Relaxed structures: amorphous Si56Ba31Ca13 oxynitride with 14% N

A learned potential made each cell by melting and quenching, and DFT then relaxed it at 0 K.

A cell of the glass, with its volume free (Ba12Ca5N8O49Si22), relaxed in r2SCAN+rVV10:
96
Lattice="11.4216 0 0 0 11.4216 0 0 0 11.4216" pbc="T T T"
Ba 0.75 2.455 0.271
N 5.463 7.664 0.343
O 5.364 3.108 0.382
O 9.567 4.046 0.737
O 3.384 1.376 0.765
Si 5.531 9.35 0.813
Si 2.328 5.517 0.941
O 8.003 1.86 1.015
Ca 5.956 0.94 1.129
O 0.774 5.822 1.096
O 11.108 10.502 1.312
O 6.894 10.052 1.367
O 2.697 4.076 1.505
Ca 8.842 11.255 1.561
Si 8.941 2.977 1.707
O 3.171 6.735 1.708
Si 4.702 7.274 1.875
O 10.22 8.117 2.187
O 4.618 8.946 2.201
O 10.229 2.011 2.298
Si 10.849 9.526 2.684
O 5.585 6.461 2.901
O 8.189 3.627 3.026
Ba 4.763 3.893 3.009
Ba 3.144 11.069 3.052
O 5.454 1.097 3.241
Ba 7.761 8.067 3.406
O 0.862 9.394 3.43
Ba 0.433 6.526 3.562
N 9.605 10.292 3.555
O 1.126 1.976 3.693
Si 10.931 2.219 3.757
O 7.892 0.852 4.122
O 9.017 6.021 4.068
Si 8.947 4.448 4.224
N 10.54 3.754 4.367
Si 6.332 1.174 4.586
Si 9.216 0.023 4.699
O 10.438 1.129 4.817
O 3.485 2.337 4.842
Si 1.945 2.198 5.158
O 6.204 2.719 5.231
O 2.391 6.759 5.283
O 3.583 9.224 5.35
O 8.287 4.111 5.685
O 5.913 0.181 5.782
O 1.38 3.646 5.757
Si 11.23 4.113 5.909
Ba 0.854 9.838 5.908
O 11.099 5.683 6.12
Si 3.252 7.825 6.104
O 1.643 1.028 6.236
O 7.621 8.722 6.261
N 9.085 11.065 6.312
Si 6.939 3.589 6.465
Ca 5.489 9.491 6.497
O 4.686 7.205 6.719
O 10.239 8.565 6.843
Si 8.937 9.494 6.846
N 6.115 4.867 7.12
Ba 8.696 6.376 7.088
O 10.689 3.381 7.262
Ca 1.513 6.04 7.277
Ba 4.17 2.373 7.402
O 2.351 8.186 7.464
Ca 7.257 0.364 7.605
O 7.265 2.503 7.628
Si 4.988 5.909 7.791
Ba 10.958 0.878 8.007
N 3.544 5.142 8.223
O 5.189 10.7 8.372
O 8.607 9.935 8.456
Si 10.854 4 8.873
O 9.735 5.148 9.049
N 0.999 4.534 9.146
O 5.591 6.823 9.094
Si 2.62 4.642 9.531
O 10.436 2.654 9.682
Si 5.354 11.143 9.902
O 4.958 1.332 9.997
Si 8.101 9.869 9.978
O 3.12 3.128 10.088
Ba 2.851 8.381 10.059
O 7.081 11.181 10.092
Ba 7.702 3.542 10.157
O 7.378 8.459 10.178
O 0.259 0.012 10.328
Si 6.45 7.091 10.48
O 0.332 8.742 10.713
O 2.849 5.705 10.792
O 7.452 5.934 10.843
O 9.385 10.104 10.945
Si 4.12 2.341 11.136
Si 11.119 10.15 11.092
N 4.693 10.32 11.175
Ba 10.09 6.568 11.334

A cell of the glass, with its volume free (Ba13Ca5N8O50Si22), relaxed in r2SCAN+rVV10:
98
Lattice="11.438 0 0 0 11.438 0 0 0 11.438" pbc="T T T"
Ca 1.826 5.914 0.016
O 1.397 3.697 0.123
O 11.42 1.429 0.212
Si 5.58 2.053 0.505
O 0.603 7.625 0.612
O 4.27 8.135 0.625
O 5.543 3.665 0.707
O 10.164 3.527 0.839
Si 1.024 9.118 1
Ba 7.667 11.052 1.109
Ba 6.666 5.667 1.831
O 9.53 5.917 1.793
N 5.621 1.235 2.082
Si 3.913 8.748 2.092
O 8.608 8.721 2.068
Ba 3.254 3.191 2.183
Si 9.683 4.366 2.196
N 2.292 9.207 2.244
O 11.344 9.48 2.198
O 4.843 10.069 2.288
O 2.592 5.837 2.367
Ca 11.248 1.885 2.597
O 8.272 3.864 2.809
Si 4.767 0.12 2.967
Ba 0.227 6.612 3.215
O 4.389 7.643 3.217
O 3.195 0.511 3.272
O 10.86 4.07 3.277
O 4.828 4.938 3.421
Si 1.042 9.679 3.405
Si 3.761 6.111 3.456
Si 8.557 9.043 3.607
O 9.615 0.847 3.687
O 7.43 10.24 3.763
N 0.664 11.274 3.939
Ba 7.161 2.102 4.196
O 1.581 2.302 4.27
Si 2.023 0.771 4.41
O 9.878 9.67 4.387
O 5.313 11.334 4.524
O 8.062 7.803 4.574
Si 10.432 11.262 4.638
O 1.135 8.745 4.711
O 3.193 6.281 4.999
Si 6.664 10.64 5.164
Ba 8.536 4.809 5.641
O 10.603 6.475 5.555
O 6.181 9.185 5.833
O 2.474 0.266 5.893
Ba 3.481 9.026 5.965
O 6.355 3.572 6.129
Si 7.323 7.949 6.071
N 7.498 0.166 6.179
N 10.404 0.013 6.323
O 1.447 5.1 6.429
Si 3.022 5.567 6.439
O 6.661 6.564 6.445
O 4.397 1.788 6.6
Ca 10.469 8.892 6.594
Ba 0.422 2.482 6.734
Si 0.072 5.947 6.737
O 9.065 2.387 6.762
Si 8.931 0.751 6.905
O 3.896 4.313 6.865
Si 5.118 3.172 7.031
O 8.341 8.524 7.175
Si 3.299 0.765 7.317
O 3.283 6.796 7.477
O 0.506 7.279 7.548
O 10.64 4.823 7.562
O 4.104 10.844 7.751
N 2.265 1.408 8.463
Ba 6.663 10.293 8.452
O 8.777 0.497 8.552
O 5.499 3.167 8.617
Ba 6.282 5.718 8.862
Si 3.396 7.038 9.137
Ca 7.79 2.504 9.188
Si 10.312 4.804 9.224
Si 0.361 7.495 9.209
O 10.883 8.819 9.25
O 8.699 4.729 9.343
N 4.703 8.045 9.382
Ba 11.343 0.01 9.475
O 1.963 7.726 9.601
O 10.893 3.303 9.725
Ca 3.334 3.133 9.768
O 3.441 5.558 9.814
N 11.202 6.062 9.877
Ba 3.502 10.827 10.391
Si 5.487 8.235 10.875
O 6.824 1.518 11.019
O 6.135 9.727 10.968
O 6.633 7.108 11.096
O 4.099 1.688 11.31
Si 11.39 2.994 11.295
Ba 9.349 7.55 11.323
O 1.222 10.164 11.269

A cell of the glass, with its volume free (Ba12Ca5N8O49Si22), relaxed in r2SCAN+rVV10:
96
Lattice="11.5454 0 0 0 11.5454 0 0 0 11.5454" pbc="T T T"
O 8.073 0.864 0.248
Ba 8.453 9.872 0.187
O 11.172 10.43 0.233
Ba 3.944 11.143 0.249
O 9.705 2.934 0.502
Ba 10.603 5.373 0.491
O 3.203 6.849 0.731
O 5.184 2.389 0.767
N 0.135 7.878 0.888
O 1.162 3.891 1.093
Si 9.044 1.677 1.227
N 1.366 0.42 1.472
Si 11.485 11.112 1.718
Ba 5.576 7.302 1.787
O 5.932 10.115 1.761
N 10.084 0.507 2.057
Si 4.588 2.484 2.231
O 3.496 3.76 2.23
O 9.393 8.257 2.304
Si 11.059 8.327 2.37
Si 1.835 3.824 2.536
Ca 1.95 7.059 2.544
O 3.68 1.141 2.657
O 8.391 2.07 2.762
Si 2.052 0.969 2.851
N 0.038 9.901 2.952
O 7.189 8.604 3.344
Si 6.536 10.154 3.251
O 1.492 2.438 3.364
O 7.857 11.129 3.396
Si 9.087 0.658 3.476
O 1.731 5.045 3.544
O 11.453 7.212 3.452
O 5.423 2.758 3.577
Si 8.693 8.185 3.791
O 6.158 5.506 4.081
O 3.793 7.078 4.053
O 1.795 0.052 4.196
Ca 7.347 3.434 4.234
O 2.161 9.013 4.281
Ca 3.967 4.78 4.385
O 8.457 6.624 4.353
Si 0.96 10.144 4.399
N 5.537 10.251 4.577
O 9.674 0.93 4.925
O 9.414 8.966 4.929
Si 7.005 6.393 5.116
Si 3.032 7.958 5.168
Ba 4.718 1.01 5.623
O 3.008 3.187 5.843
Ba 11.071 6.483 5.785
O 6.386 7.745 5.751
Si 5.611 9.208 5.854
O 0.373 10.222 5.889
Ba 0.549 1.852 5.951
O 2.148 7.145 6.228
O 6.538 2.905 6.26
O 4.058 8.735 6.254
O 7.339 5.425 6.416
O 4.786 4.773 6.934
Ba 9.309 10.285 6.937
Si 6.401 4.228 7.136
O 0.034 4.076 7.196
O 6.199 9.968 7.171
Si 3.473 3.752 7.251
O 9.594 7.646 7.732
O 2.277 0.699 7.756
Ca 3.893 6.759 7.787
O 2.453 4.742 8.053
Ba 1.8 9.538 8.125
O 4.087 2.63 8.25
Si 0.757 4.837 8.409
O 0.323 6.433 8.39
O 7.502 0.242 8.506
Si 6.188 10.865 8.573
O 6.804 4.309 8.672
Si 3.43 1.144 8.82
Ca 7.852 6.382 8.794
O 5.78 7.397 8.772
N 4.734 0.079 8.918
Si 10.584 7.37 9.019
O 2.935 6.927 9.688
N 11.154 8.812 9.669
O 6.537 9.757 9.778
O 0.678 4.231 9.895
O 9.738 6.36 9.972
Ba 6.702 2.139 10.101
Si 5.976 8.243 10.116
O 2.84 1.572 10.267
Ba 0.356 1.844 10.9
Ba 3.126 4.394 10.904
Si 3.061 7.873 10.985
O 4.613 8.539 10.977
N 2.082 9.243 10.976
O 7.05 7.545 11.095
Si 0.401 9.001 11.176

A cell of the glass, with its volume free (Ba12Ca5N8O49Si22), relaxed in r2SCAN+rVV10:
96
Lattice="11.381 0 0 0 11.381 0 0 0 11.381" pbc="T T T"
O 6.585 3.489 0.25
O 3.839 3.549 0.437
O 7.465 9.314 0.536
Ba 6.939 0.764 0.622
O 0.162 2.867 0.84
O 2.642 9.621 0.771
O 9.975 10.421 0.8
Ba 5.017 8.138 0.939
Si 7.882 4.371 1.009
O 2.198 0.884 1.061
O 7.391 5.918 1.195
O 9.687 7.769 1.179
Si 8.974 9.227 1.224
O 4.712 11.167 1.527
Ca 1.926 4.066 1.616
Si 3.117 11.061 1.557
Ba 0.657 8.555 2.176
Ba 11.11 0.848 2.377
N 8.121 3.874 2.604
O 0.676 5.941 2.647
Ca 9.614 5.929 2.62
O 8.498 9.51 2.776
O 8.033 1.138 2.907
O 2.928 7.337 3.046
O 2.522 10.682 3.061
Ba 5.686 4.948 3.38
O 5.103 8.848 3.402
Si 8.501 2.544 3.574
O 2.846 4.778 3.615
Si 1.912 6.104 3.708
O 10.066 2.479 4.026
Si 3.967 8.066 4.19
Si 9.117 9.031 4.184
Ba 6.093 11.138 4.159
O 9.314 7.454 4.3
O 10.603 9.771 4.344
Si 2.669 10.77 4.698
O 7.592 2.695 5.013
O 4.542 6.812 5.036
N 2.902 9.092 5.14
O 1.126 11.188 5.13
N 1.395 6.653 5.228
O 8.208 9.851 5.235
N 3.723 0.49 5.356
O 6.978 5.183 5.608
Si 11.316 10.274 5.763
O 2.017 2.749 5.851
Si 1.859 8.044 6.037
Si 7.674 3.856 6.178
Si 3.091 1.677 6.398
Ba 11.012 2.252 6.393
Ba 3.12 4.986 6.463
Ca 6.2 7.083 6.517
O 0.527 8.924 6.491
O 5.986 9.458 6.467
Si 7.573 9.56 6.728
O 4.389 2.73 6.844
O 9.145 4.056 6.828
Ba 10.057 6.568 6.77
O 10.511 11.141 6.79
O 8.14 8.143 7.197
O 2.637 7.716 7.438
O 6.842 3.284 7.505
O 7.954 10.911 7.57
O 2.607 1.077 7.83
Si 5.493 2.567 8.006
Ba 4.021 10.258 7.967
O 5.791 0.988 8.136
N 4.833 6.45 8.301
Si 7.107 0.213 8.792
Si 3.386 7.149 8.833
O 7.402 5.532 9.13
Ca 8.6 3.516 9.153
O 10.872 6.523 9.24
O 2.211 6.027 9.293
Ba 10.41 10.721 9.382
O 8.065 1.284 9.535
O 5.029 3.149 9.472
Si 6.016 6.261 9.488
O 10.924 3.071 9.628
N 6.41 10.422 9.747
O 8.845 8.855 9.835
N 3.54 8.378 9.945
O 1.537 10.341 9.863
Si 0.816 6.382 10.115
Ba 2.068 1.909 10.159
O 6.513 7.697 10.169
Si 7.322 9.133 10.23
Ca 8.925 6.667 10.586
Si 2.194 9.091 10.612
O 5.213 5.54 10.761
Si 5.124 3.928 10.957
O 1.113 7.811 10.958
Si 10.831 3.801 11.095
O 0.595 5.106 11.146
N 9.258 4.355 11.374

A cell of the glass, with its volume free (Ba12Ca6N8O50Si22), relaxed in r2SCAN+rVV10:
98
Lattice="11.407 0 0 0 11.407 0 0 0 11.407" pbc="T T T"
O 4.607 1.464 0.11
O 6.175 5.939 0.13
O 10.254 9.02 0.118
Si 10.42 1.235 0.255
O 4.287 4.077 0.349
O 10.413 2.813 0.478
O 6.857 3.271 0.452
Si 7.84 6.229 0.566
Si 3.6 2.597 0.743
O 7.987 7.881 0.694
Ba 1.145 9.654 0.758
O 1.182 6.831 1.23
Si 9.326 8.627 1.375
O 10.839 0.292 1.556
Ba 3.736 6.891 1.75
Ba 6.578 0.565 1.802
O 7.904 5.717 2.09
O 3.263 2.361 2.261
Ba 8.721 3.367 2.297
N 8.786 9.879 2.35
O 10.275 7.632 2.411
Si 0.227 6.682 2.54
O 11.056 5.098 2.602
O 3.151 9.198 2.732
Si 9.772 11.169 2.764
O 8.836 0.99 3.216
O 11.326 2.554 3.381
O 5.435 10.473 3.352
Ba 1.669 0.719 3.736
Si 0.151 4.051 3.859
Si 4.245 9.558 3.856
O 1.728 4.505 4.048
N 0.989 7.075 3.975
O 10.844 10.877 3.982
O 6.157 1.965 4.081
O 3.615 6.092 4.433
Ba 8.591 5.979 4.537
O 5.056 8.214 4.472
Ba 3.968 3.121 4.847
Si 1.935 5.993 4.821
Ca 11.027 8.764 4.77
O 10.645 4.42 5.134
Ba 7.329 10.078 5.103
O 3.534 10.224 5.181
Ca 10.141 1.53 5.279
O 7.865 3.58 5.346
Si 4.843 6.825 5.296
Si 7.106 2.162 5.37
O 6.162 5.957 5.386
O 8.042 0.944 5.847
O 1.15 2.472 5.888
O 9.119 8.147 5.908
N 1.81 5.834 6.494
O 2.911 0.812 6.566
O 6.019 2.326 6.738
O 0.522 9.001 6.697
Si 3.774 10.815 6.704
O 4.257 7.021 6.824
O 5.401 11.232 6.846
N 0.089 0.34 6.973
Si 1.399 1.4 7.092
Ca 0.223 4.151 7.144
O 4.166 4.41 7.063
Ca 6.586 4.529 7.228
Si 3.265 5.743 7.337
Si 8.88 8.355 7.501
Si 11.376 10.216 7.597
Si 5.996 1.054 7.807
O 7.356 8.736 7.849
O 9.824 9.665 8.001
N 3.398 9.819 7.957
O 8.537 4.477 8.318
O 9.356 7.07 8.41
N 1.61 2.24 8.574
O 7.308 0.952 8.688
Ba 0.838 7.376 8.676
O 4.754 1.326 8.901
O 3.054 5.831 8.944
O 0.812 10.053 9.05
Ca 3.712 3.511 9.074
O 10.935 5.175 9.06
Si 9.334 5.577 9.213
Ba 5.085 8.125 9.157
Si 2.461 10.015 9.299
O 5.865 4.116 9.567
Ca 8.094 2.759 9.937
Si 1.649 1.41 10.028
Ba 8.179 10.197 10.058
N 2.752 0.073 10.206
Si 4.455 0.389 10.257
O 2.685 8.737 10.3
O 5.446 10.572 10.478
O 0.242 0.866 10.636
N 8.875 5.563 10.83
O 2.3 2.575 11.102
O 8.927 0.892 11.17
Si 5.872 4.335 11.169
Ba 0.436 4.658 11.327

A cell of the glass, with its volume free (Ba12Ca5N8O49Si22), relaxed in r2SCAN+rVV10:
96
Lattice="11.3394 0 0 0 11.3394 0 0 0 11.3394" pbc="T T T"
O 3.77 7.796 0.017
Ba 10.053 8.107 0.124
Ba 5.789 1.892 0.296
O 8.367 5.813 0.272
N 3.076 1.209 0.545
Si 6.811 9.278 0.702
O 1.123 3.08 0.761
Ca 3.55 5.639 0.918
O 10.297 4.315 1.003
O 5.852 5.726 1.103
O 1.208 5.759 1.264
O 8.294 9.454 1.32
Si 4.087 8.586 1.364
Si 0.518 4.358 1.536
Si 8.782 4.75 1.466
O 3.423 10.042 1.508
O 7.862 3.488 1.656
Si 2.753 0.208 1.813
O 5.662 8.845 1.815
O 1.144 11.085 1.846
Ba 10.152 1.401 1.859
O 11.088 8.902 2.287
O 3.546 7.577 2.554
O 5.298 2.662 2.885
O 8.908 5.623 2.886
Ca 6.233 4.676 3.091
Si 0.574 10.089 3.099
O 0.47 4.017 3.155
O 3.187 0.691 3.276
O 3.845 5.111 3.251
O 6.647 0.305 3.373
Ba 0.837 6.968 3.603
Si 6.147 1.732 3.895
Ca 3.115 2.861 3.852
Si 3.938 6.611 3.855
Ba 8.53 9.823 3.854
N 10.811 11.03 3.929
O 1.733 9.432 4.022
O 5.489 6.999 4.216
Ba 4.594 10.136 4.205
O 7.378 2.69 4.415
Si 8.894 5.408 4.556
Si 0.03 3.633 4.759
N 9.66 3.902 4.939
O 2.983 7.026 5.03
N 0.559 2.116 5.138
O 9.851 6.685 5.073
O 5.184 1.547 5.224
Si 10.97 0.672 5.29
O 9.351 1.186 5.335
N 7.409 5.544 5.259
Si 8.614 2.611 5.475
O 0.788 4.893 5.533
Si 6.368 6.819 5.602
O 7.069 8.367 5.738
O 3.336 3.291 6.085
Si 4.578 2.368 6.529
O 10.977 8.416 6.585
Ba 2.271 8.838 6.583
Si 10.057 7.076 6.664
O 4.698 9.994 6.72
O 8.946 9.914 6.801
N 0.082 11.227 6.785
O 8.106 2.722 7.015
O 5.599 6.528 6.981
Si 0.843 5.256 7.169
Si 7.822 8.763 7.164
O 3.782 1.104 7.283
Ca 1.637 1.913 7.293
Si 10.546 9.909 7.348
O 8.663 7.349 7.445
O 10.646 5.83 7.481
N 5.612 3.161 7.578
O 1.882 6.405 7.566
Ca 7.171 5.007 7.794
Si 4.696 11.166 7.837
O 6.208 0.569 7.989
O 0.969 3.917 8.012
Si 6.861 2.155 8.17
Ba 3.723 4.771 8.496
O 7.061 9.159 8.456
O 10.642 9.575 8.928
Ba 4.953 8.205 9.096
O 3.876 10.58 9.093
N 7.649 2.333 9.606
O 1.707 2.031 9.705
Ba 10.314 2.975 9.701
Ba 8.362 11.097 9.692
O 6.285 5.753 9.77
Ba 1.375 10.91 10.28
O 10.421 0.79 10.908
O 3.422 3.774 10.946
Si 2.397 2.511 11.101
O 6.929 7.885 11.114
Si 6.765 6.233 11.224
O 6.343 10.54 11.2
